Relaxed crystal structures

RhAu3Sb2 (R-3m), relaxed in r2SCAN+rVV10:
{"group": "R-3m", "cell": {"a": 4.04, "c": 25.886}, "sites": [["Rh", "3a", 0, 0, 0], ["Au", "3b", 0, 0, 0.5], ["Au", "6c", 0, 0, 0.1116], ["Sb", "6c", 0, 0, 0.2828]]}

RhAu3Sb2 (P21/c), relaxed in r2SCAN+rVV10:
{"group": "P2_1/c", "cell": {"a": 10.567, "b": 6.87, "c": 6.79, "beta": 103.75}, "sites": [["Rh", "4e", 0.1223, 0.0092, 0.1654], ["Sb", "4e", 0.1044, 0.6506, 0.3037], ["Sb", "4e", 0.1816, 0.3554, 1.0476], ["Au", "4e", 0.3583, 0.9591, -0.0131], ["Au", "4e", 0.3688, -0.0626, 0.4264], ["Au", "4e", 0.5556, 0.767, 0.2597]]}

RhAu3Sb2 (Pbam), relaxed in r2SCAN+rVV10:
{"group": "Pbam", "cell": {"a": 6.85, "b": 7.257, "c": 4.938}, "sites": [["Rh", "2a", 0, 0, 0], ["Au", "2d", 0, 0.5, 0.5], ["Au", "4h", 0.1256, 0.1466, 0.5], ["Sb", "4g", 0.1561, 0.3402, 0]]}

RhAu3Sb2 (P1), relaxed in r2SCAN+rVV10:
{"group": "P1", "cell": {"a": 6.729, "b": 6.615, "c": 32.103, "alpha": 89.83, "beta": 93.96, "gamma": 90.23}, "sites": [["Rh", "1a", 0.123, 0, 0.0413], ["Rh", "1a", 0.6229, 0.4994, 0.0411], ["Rh", "1a", 0.4957, -0.0039, 0.1414], ["Rh", "1a", 0.9955, 0.4994, 0.1418], ["Rh", "1a", 0.7546, 0.0021, 0.2247], ["Rh", "1a", 0.2551, 0.4877, 0.2249], ["Rh", "1a", 0.8691, 0.0012, 0.9562], ["Rh", "1a", 0.3689, 0.502, 0.9564], ["Rh", "1a", 0.4957, 0.0044, 0.8559], ["Rh", "1a", -0.0032, 0.502, 0.8558], ["Rh", "1a", 0.2342, -0.003, 0.7719], ["Rh", "1a", 0.7307, 0.5148, 0.7734], ["Sb", "1a", 0.2632, 0.6391, 0.0277], ["Sb", "1a", 0.763, 0.8612, 0.0276], ["Sb", "1a", 0.9911, 0.3645, 0.0632], ["Sb", "1a", 0.4921, 0.1341, 0.063], ["Sb", "1a", 0.3536, 0.3587, 0.1531], ["Sb", "1a", 0.8546, 0.1358, 0.1533], ["Sb", "1a", 0.6291, 0.6354, 0.1196], ["Sb", "1a", 0.1286, 0.8609, 0.1197], ["Sb", "1a", 0.9029, 0.6444, 0.217], ["Sb", "1a", 0.4014, 0.8487, 0.2159], ["Sb", "1a", 0.6202, 0.3565, 0.241], ["Sb", "1a", 0.1188, 0.135, 0.2427], ["Sb", "1a", 0.7288, 0.3625, 0.9695], ["Sb", "1a", 0.2289, 0.14, 0.9697], ["Sb", "1a", 0.0005, 0.6374, 0.934], ["Sb", "1a", 0.4997, 0.8671, 0.9342], ["Sb", "1a", 0.6363, 0.6434, 0.8438], ["Sb", "1a", 0.1375, 0.8637, 0.843], ["Sb", "1a", 0.3635, 0.3658, 0.878], ["Sb", "1a", 0.8647, 0.1391, 0.8777], ["Sb", "1a", 0.0949, 0.3609, 0.7817], ["Sb", "1a", 0.5901, 0.1545, 0.7824], ["Sb", "1a", 0.3737, 0.6435, 0.7493], ["Sb", "1a", 0.8675, 0.8687, 0.753], ["Au", "1a", 0.6483, 0.8078, 0.3012], ["Au", "1a", 0.0434, 0.6027, 0.3019], ["Au", "1a", 0.4303, 0.4287, 0.3093], ["Au", "1a", 0.8533, 0.1888, 0.3077], ["Au", "1a", 0.2633, -0.0192, 0.3144], ["Au", "1a", 0.1636, 0.3053, 0.3688], ["Au", "1a", 0.3733, 0.6979, 0.3729], ["Au", "1a", 0.5772, 0.1028, 0.3692], ["Au", "1a", 0.7689, 0.5007, 0.3656], ["Au", "1a", -0.0385, 0.8885, 0.3688], ["Au", "1a", 0.692, 0.7961, 0.4309], ["Au", "1a", 0.8919, 0.1981, 0.4295], ["Au", "1a", 0.0825, 0.5976, 0.4304], ["Au", "1a", 0.288, 0.0014, 0.4297], ["Au", "1a", 0.4905, 0.3953, 0.4298], ["Au", "1a", 0.2091, 0.2977, 0.4907], ["Au", "1a", 0.405, 0.6952, 0.4907], ["Au", "1a", 0.6092, 0.098, 0.4901], ["Au", "1a", 0.8063, 0.4946, 0.4908], ["Au", "1a", 0.0128, 0.8982, 0.4914], ["Au", "1a", 0.7265, 0.7956, 0.5492], ["Au", "1a", -0.0786, 0.2003, 0.5515], ["Au", "1a", 0.1345, 0.5869, 0.5522], ["Au", "1a", 0.332, 0.0056, 0.5513], ["Au", "1a", 0.5269, 0.3922, 0.5534], ["Au", "1a", 0.2322, 0.2794, 0.6181], ["Au", "1a", 0.4612, 0.7128, 0.609], ["Au", "1a", 0.6403, 0.1106, 0.6183], ["Au", "1a", 0.8574, 0.4823, 0.614], ["Au", "1a", 0.0385, 0.8974, 0.6066], ["Au", "1a", 0.4867, 0.0241, 0.6993], ["Au", "1a", -0.0852, 0.4076, 0.7023], ["Au", "1a", 0.0915, 0.0554, 0.687], ["Au", "1a", 0.5314, 0.42, 0.6746], ["Au", "1a", 0.7742, 0.7862, 0.6699], ["Au", "1a", 0.1974, 0.6496, 0.6694]]}

RhAu3Sb2 (P1), relaxed in r2SCAN+rVV10:
{"group": "P1", "cell": {"a": 6.703, "b": 6.588, "c": 26.878, "alpha": 91.45, "beta": 92.9, "gamma": 90.2}, "sites": [["Rh", "1a", 0, 0, 0], ["Rh", "1a", 0.4997, 0.4989, -0.0001], ["Rh", "1a", 0.3634, 0.0094, 0.1197], ["Rh", "1a", 0.8631, 0.5129, 0.1201], ["Rh", "1a", 0.6164, 0.0266, 0.2195], ["Rh", "1a", 0.1171, 0.5128, 0.2197], ["Rh", "1a", 0.7478, 0.9897, 0.8982], ["Rh", "1a", 0.247, 0.4897, 0.8975], ["Rh", "1a", 0.3825, 0.9761, 0.7809], ["Rh", "1a", 0.8828, 0.4802, 0.7811], ["Sb", "1a", 0.1405, 0.6365, 0.9832], ["Sb", "1a", 0.64, 0.8595, 0.9835], ["Sb", "1a", 0.8658, 0.367, 0.0262], ["Sb", "1a", 0.3666, 0.1373, 0.0261], ["Sb", "1a", 0.2207, 0.374, 0.1338], ["Sb", "1a", 0.7218, 0.1505, 0.1341], ["Sb", "1a", 0.4986, 0.6459, 0.0934], ["Sb", "1a", -0.002, 0.871, 0.0934], ["Sb", "1a", 0.7648, 0.6677, 0.2098], ["Sb", "1a", 0.2633, 0.8725, 0.2086], ["Sb", "1a", 0.4803, 0.3836, 0.2391], ["Sb", "1a", 0.9789, 0.1625, 0.2413], ["Sb", "1a", 0.6059, 0.3524, 0.9135], ["Sb", "1a", 0.1059, 0.1306, 0.9138], ["Sb", "1a", 0.8824, 0.6246, 0.8725], ["Sb", "1a", 0.3822, 0.8511, 0.8725], ["Sb", "1a", 0.523, 0.616, 0.767], ["Sb", "1a", 0.0239, 0.8343, 0.7638], ["Sb", "1a", 0.2411, 0.3364, 0.8008], ["Sb", "1a", 0.7409, 0.1215, 0.8021], ["Au", "1a", 0.5082, 0.8408, 0.3111], ["Au", "1a", 0.899, 0.6361, 0.3117], ["Au", "1a", 0.2867, 0.4648, 0.321], ["Au", "1a", 0.7093, 0.2249, 0.3189], ["Au", "1a", 0.1216, 0.0135, 0.3261], ["Au", "1a", 0.016, 0.3445, 0.3921], ["Au", "1a", 0.2229, 0.7404, 0.3973], ["Au", "1a", 0.4282, 0.1442, 0.3927], ["Au", "1a", 0.6206, 0.5422, 0.3885], ["Au", "1a", 0.8142, 0.9308, 0.392], ["Au", "1a", 0.5374, 0.8458, 0.4664], ["Au", "1a", 0.7371, 0.247, 0.4655], ["Au", "1a", 0.9292, 0.6444, 0.4661], ["Au", "1a", 0.1326, 0.0503, 0.4656], ["Au", "1a", 0.338, 0.4442, 0.4659], ["Au", "1a", 0.4714, 0.1667, 0.6914], ["Au", "1a", 0.0833, 0.3572, 0.6934], ["Au", "1a", 0.6956, 0.5441, 0.6817], ["Au", "1a", 0.2807, 0.7658, 0.6854], ["Au", "1a", 0.8553, 0.9864, 0.6817], ["Au", "1a", 0.9699, 0.658, 0.6128], ["Au", "1a", 0.7625, 0.2578, 0.6084], ["Au", "1a", 0.557, 0.8566, 0.6117], ["Au", "1a", 0.3597, 0.4549, 0.6145], ["Au", "1a", 0.1653, 0.065, 0.6139], ["Au", "1a", 0.4467, 0.1514, 0.5387], ["Au", "1a", 0.2466, 0.7533, 0.5391], ["Au", "1a", 0.0525, 0.3543, 0.5388], ["Au", "1a", 0.852, 0.9501, 0.5391], ["Au", "1a", 0.6463, 0.553, 0.5393]]}

RhSb2 (Pnnm), relaxed in r2SCAN+rVV10:
{"group": "Pnnm", "cell": {"a": 5.716, "b": 6.597, "c": 3.498}, "sites": [["Rh", "2a", 0, 0, 0], ["Sb", "4g", 0.193, 0.3618, 0]]}

RhAu3Sb2 (Pm), relaxed in r2SCAN+rVV10:
{"group": "Pm", "cell": {"a": 5.695, "b": 3.567, "c": 70.33, "beta": 91.16}, "sites": [["Rh", "1a", 0, 0, 0], ["Rh", "1b", 0.5124, 0.5, 0.0462], ["Rh", "1a", 0.0257, 0, 0.0929], ["Rh", "1b", 0.537, 0.5, 0.1396], ["Rh", "1a", 0.0491, 0, 0.1863], ["Rh", "1b", 0.5607, 0.5, 0.2331], ["Rh", "1a", 0.0724, 0, 0.2798], ["Rh", "1b", 0.5845, 0.5, 0.3266], ["Rh", "1a", 0.0958, 0, 0.3733], ["Rh", "1b", 0.608, 0.5, 0.42], ["Rh", "1a", 0.118, 0, 0.4667], ["Rh", "1b", 0.6288, 0.5, 0.5129], ["Sb", "1b", 0.3101, 0.5, 0.989], ["Sb", "1b", 0.7167, 0.5, 0.0132], ["Sb", "1a", 0.2037, 0, 0.0338], ["Sb", "1a", 0.8169, 0, 0.0594], ["Sb", "1b", 0.328, 0.5, 0.0803], ["Sb", "1b", 0.7258, 0.5, 0.1059], ["Sb", "1a", 0.2289, 0, 0.1269], ["Sb", "1a", 0.8443, 0, 0.1525], ["Sb", "1b", 0.3506, 0.5, 0.1735], ["Sb", "1b", 0.7478, 0.5, 0.1992], ["Sb", "1a", 0.2527, 0, 0.2202], ["Sb", "1a", 0.8686, 0, 0.246], ["Sb", "1b", 0.3739, 0.5, 0.267], ["Sb", "1b", 0.771, 0.5, 0.2927], ["Sb", "1a", 0.2767, 0, 0.3137], ["Sb", "1a", 0.8924, 0, 0.3394], ["Sb", "1b", 0.3967, 0.5, 0.3604], ["Sb", "1b", 0.7941, 0.5, 0.3861], ["Sb", "1a", 0.3016, 0, 0.407], ["Sb", "1a", 0.9166, 0, 0.4326], ["Sb", "1b", 0.4159, 0.5, 0.4535], ["Sb", "1b", 0.8156, 0.5, 0.4792], ["Sb", "1a", 0.3384, 0, 0.4998], ["Sb", "1a", 0.9437, 0, 0.5238], ["Au", "1b", 0.3599, 0.5, 0.5465], ["Au", "1b", 0.8547, 0.5, 0.5517], ["Au", "1a", 0.6026, 0, 0.5738], ["Au", "1a", 0.117, 0, 0.5744], ["Au", "1b", 0.3668, 0.5, 0.5984], ["Au", "1b", 0.8646, 0.5, 0.5983], ["Au", "1a", 0.6218, 0, 0.6228], ["Au", "1a", 0.1218, 0, 0.6226], ["Au", "1b", 0.3771, 0.5, 0.647], ["Au", "1b", 0.8779, 0.5, 0.6469], ["Au", "1a", 0.6333, 0, 0.6713], ["Au", "1a", 0.1332, 0, 0.6713], ["Au", "1b", 0.3892, 0.5, 0.6956], ["Au", "1b", 0.8889, 0.5, 0.6956], ["Au", "1a", 0.6451, 0, 0.72], ["Au", "1a", 0.1449, 0, 0.7199], ["Au", "1b", 0.4008, 0.5, 0.7443], ["Au", "1b", 0.9009, 0.5, 0.7443], ["Au", "1a", 0.6567, 0, 0.7686], ["Au", "1a", 0.1568, 0, 0.7686], ["Au", "1b", 0.4129, 0.5, 0.793], ["Au", "1b", 0.9127, 0.5, 0.793], ["Au", "1a", 0.6689, 0, 0.8173], ["Au", "1a", 0.1687, 0, 0.8173], ["Au", "1b", 0.4247, 0.5, 0.8416], ["Au", "1b", 0.925, 0.5, 0.8417], ["Au", "1a", 0.6806, 0, 0.8659], ["Au", "1a", 0.1815, 0, 0.866], ["Au", "1b", 0.4373, 0.5, 0.8903], ["Au", "1b", 0.9372, 0.5, 0.8901], ["Au", "1a", 0.6944, 0, 0.9146], ["Au", "1a", 0.192, 0, 0.9146], ["Au", "1b", 0.4563, 0.5, 0.9386], ["Au", "1b", 0.9423, 0.5, 0.9391], ["Au", "1a", 0.7127, 0, 0.9664], ["Au", "1a", 0.2049, 0, 0.9612]]}

RhAu3Sb2 (P2/m), relaxed in r2SCAN+rVV10:
{"group": "P2/m", "cell": {"a": 6.612, "b": 3.505, "c": 66.693, "beta": 92.68}, "sites": [["Rh", "1a", 0, 0, 0], ["Rh", "2n", 0.5202, 0.5, 0.0428], ["Rh", "2m", 0.0404, 0, 0.0856], ["Rh", "2n", 0.5606, 0.5, 0.1284], ["Rh", "2m", 0.0807, 0, 0.1713], ["Rh", "2n", 0.6002, 0.5, 0.2136], ["Rh", "2m", 0.1099, 0, 0.2563], ["Sb", "2n", 0.8741, 0.5, 0.0263], ["Sb", "2m", 0.3695, 0, 0.0165], ["Sb", "2m", 0.6709, 0, 0.0691], ["Sb", "2n", 0.1663, 0.5, 0.0593], ["Sb", "2n", 0.9146, 0.5, 0.1119], ["Sb", "2m", 0.4099, 0, 0.1022], ["Sb", "2m", 0.7118, 0, 0.1547], ["Sb", "2n", 0.2067, 0.5, 0.145], ["Sb", "2n", 0.9574, 0.5, 0.1978], ["Sb", "2m", 0.4497, 0, 0.1876], ["Sb", "2m", 0.7416, 0, 0.2403], ["Sb", "2n", 0.2489, 0.5, 0.2316], ["Sb", "2n", 0.936, 0.5, 0.2821], ["Au", "1c", 0, 0, 0.5], ["Au", "2n", 0.6794, 0.5, 0.4888], ["Au", "2m", 0.3585, 0, 0.4775], ["Au", "2n", 0.0375, 0.5, 0.4663], ["Au", "2m", 0.7161, 0, 0.4551], ["Au", "2n", 0.3951, 0.5, 0.4438], ["Au", "2m", 0.0742, 0, 0.4326], ["Au", "2n", 0.7531, 0.5, 0.4214], ["Au", "2m", 0.4325, 0, 0.41], ["Au", "2n", 0.1119, 0.5, 0.3991], ["Au", "2m", 0.7898, 0, 0.3879], ["Au", "2n", 0.4702, 0.5, 0.376], ["Au", "2m", 0.1498, 0, 0.3657], ["Au", "2n", 0.8279, 0.5, 0.3543], ["Au", "2m", 0.5109, 0, 0.3417], ["Au", "2n", 0.1911, 0.5, 0.3329], ["Au", "2m", 0.8653, 0, 0.3205], ["Au", "2n", 0.5568, 0.5, 0.3064], ["Au", "2m", 0.2266, 0, 0.2996], ["Au", "2m", 0.5189, 0, 0.272]]}

RhAu3Sb2 (P21/c), relaxed in r2SCAN+rVV10:
{"group": "P2_1/c", "cell": {"a": 31.738, "b": 6.656, "c": 6.743, "beta": 86.66}, "sites": [["Rh", "4e", 0.0428, 0.0001, 0.1012], ["Rh", "4e", 0.1442, -0.0014, 0.4137], ["Rh", "4e", 0.228, 0.0072, 0.6249], ["Sb", "4e", 0.0293, 0.6392, 0.2494], ["Sb", "4e", 0.065, 0.3647, 0.9568], ["Sb", "4e", 0.1564, 0.3608, 0.2668], ["Sb", "4e", 0.122, 0.6373, 0.5599], ["Sb", "4e", 0.2191, 0.6478, 0.7738], ["Sb", "4e", 0.2477, 0.3585, 0.4807], ["Au", "4e", 0.3033, 0.9746, 0.3424], ["Au", "4e", 0.3094, 0.9637, 0.7628], ["Au", "4e", 0.3476, 0.2143, 0.0432], ["Au", "4e", 0.3595, 0.7879, 0.0385], ["Au", "4e", 0.4015, 0.0181, 0.31], ["Au", "4e", 0.4029, 0.0171, 0.7438], ["Au", "4e", 0.4529, 0.2189, 0.0129], ["Au", "4e", 0.4506, 0.7773, 0.0132], ["Au", "4e", 0.4999, 0.0005, 0.2783]]}

RhAu3Sb2 (P21/m), relaxed in r2SCAN+rVV10:
{"group": "P2_1/m", "cell": {"a": 6.685, "b": 4.109, "c": 9.1, "beta": 103.62}, "sites": [["Rh", "2e", 0.0654, 0.25, -0.0917], ["Au", "2e", 0.5424, 0.25, 0.4082], ["Au", "2e", -0.0644, 0.25, 0.5839], ["Au", "2e", 0.6497, 0.25, 1.0025], ["Sb", "2e", 0.6658, 0.75, 0.2574], ["Sb", "2e", 0.1542, 0.25, 0.21]]}

Au2Sb (P21/m), relaxed in r2SCAN+rVV10:
{"group": "P2_1/m", "cell": {"a": 7.205, "b": 4.248, "c": 8.808, "beta": 104.91}, "sites": [["Au", "2e", 0.1064, 0.25, -0.0357], ["Au", "2e", 0.5636, 0.25, 0.4172], ["Au", "2e", -0.0487, 0.25, 0.587], ["Au", "2e", 0.6372, 0.25, 1.0232], ["Sb", "2e", 0.6642, 0.75, 0.2547], ["Sb", "2e", 0.1816, 0.25, 0.2829]]}

RhAu3Sb2 (P21/m), relaxed in r2SCAN+rVV10:
{"group": "P2_1/m", "cell": {"a": 6.571, "b": 3.841, "c": 37.892, "beta": 94.06}, "sites": [["Rh", "2e", 0.1357, 0.25, 0.2824], ["Rh", "2e", 0.1908, 0.25, 0.4257], ["Rh", "2e", 0.2953, 0.25, 0.5027], ["Rh", "2e", 0.3374, 0.25, 0.6461], ["Au", "2e", 0.0359, 0.25, 0.9375], ["Au", "2e", 0.0754, 0.25, 0.1158], ["Au", "2e", 0.223, 0.25, 0.8653], ["Au", "2e", 0.2607, 0.25, 0.0456], ["Au", "2e", 0.3956, 0.25, 0.7896], ["Au", "2e", 0.4453, 0.25, 0.9729], ["Au", "2e", 0.4849, 0.25, 0.1562], ["Au", "2e", 0.6236, 0.25, 0.8992], ["Au", "2e", 0.6676, 0.25, 0.0805], ["Au", "2e", 0.8117, 0.25, 0.83], ["Au", "2e", 0.8507, 0.25, 0.0084], ["Au", "2e", 0.9029, 0.25, 0.1874], ["Sb", "2e", 0.5025, 0.25, 0.3136], ["Sb", "2e", 0.5697, 0.25, 0.4537], ["Sb", "2e", 0.6862, 0.25, 0.6157], ["Sb", "2e", 0.7618, 0.25, 0.7593], ["Sb", "2e", 0.762, 0.25, 0.2554], ["Sb", "2e", 0.8223, 0.25, 0.3948], ["Sb", "2e", 0.936, 0.25, 0.5322], ["Sb", "2e", 0.9847, 0.25, 0.6747]]}

RhAu3Sb2 (P21/m), relaxed in r2SCAN+rVV10:
{"group": "P2_1/m", "cell": {"a": 6.591, "b": 3.752, "c": 57.723, "beta": 90.72}, "sites": [["Rh", "2e", 0.1952, 0.25, 0.261], ["Rh", "2e", 0.6991, 0.75, 0.3084], ["Rh", "2e", 0.2044, 0.25, 0.356], ["Rh", "2e", 0.7097, 0.75, 0.4034], ["Rh", "2e", 0.2135, 0.25, 0.4508], ["Rh", "2e", 0.7033, 0.75, 0.4983], ["Sb", "2e", 0.31, 0.75, 0.2326], ["Sb", "2e", 0.8301, 0.25, 0.2434], ["Sb", "2e", 0.5507, 0.25, 0.2814], ["Sb", "2e", 0.0606, 0.75, 0.2898], ["Sb", "2e", 0.341, 0.75, 0.3281], ["Sb", "2e", 0.8402, 0.25, 0.3369], ["Sb", "2e", 0.5684, 0.25, 0.3751], ["Sb", "2e", 0.0697, 0.75, 0.3842], ["Sb", "2e", 0.3493, 0.75, 0.4226], ["Sb", "2e", 0.8562, 0.25, 0.4306], ["Sb", "2e", 0.5822, 0.25, 0.469], ["Sb", "2e", 0.0714, 0.75, 0.4788], ["Au", "2e", 0.8477, 0.25, 0.0059], ["Au", "2e", 0.5438, 0.75, 0.0181], ["Au", "2e", 0.2399, 0.25, 0.0303], ["Au", "2e", 0.9357, 0.75, 0.0421], ["Au", "2e", 0.6318, 0.25, 0.0543], ["Au", "2e", 0.3284, 0.75, 0.0666], ["Au", "2e", 0.0229, 0.25, 0.0782], ["Au", "2e", 0.7169, 0.75, 0.0905], ["Au", "2e", 0.4137, 0.25, 0.1031], ["Au", "2e", 0.1086, 0.75, 0.1143], ["Au", "2e", 0.8033, 0.25, 0.1264], ["Au", "2e", 0.503, 0.75, 0.1401], ["Au", "2e", 0.1958, 0.25, 0.15], ["Au", "2e", 0.8906, 0.75, 0.1627], ["Au", "2e", 0.5903, 0.25, 0.177], ["Au", "2e", 0.2852, 0.75, 0.1862], ["Au", "2e", -0.0072, 0.25, 0.1984], ["Au", "2e", 0.6863, 0.75, 0.2133]]}
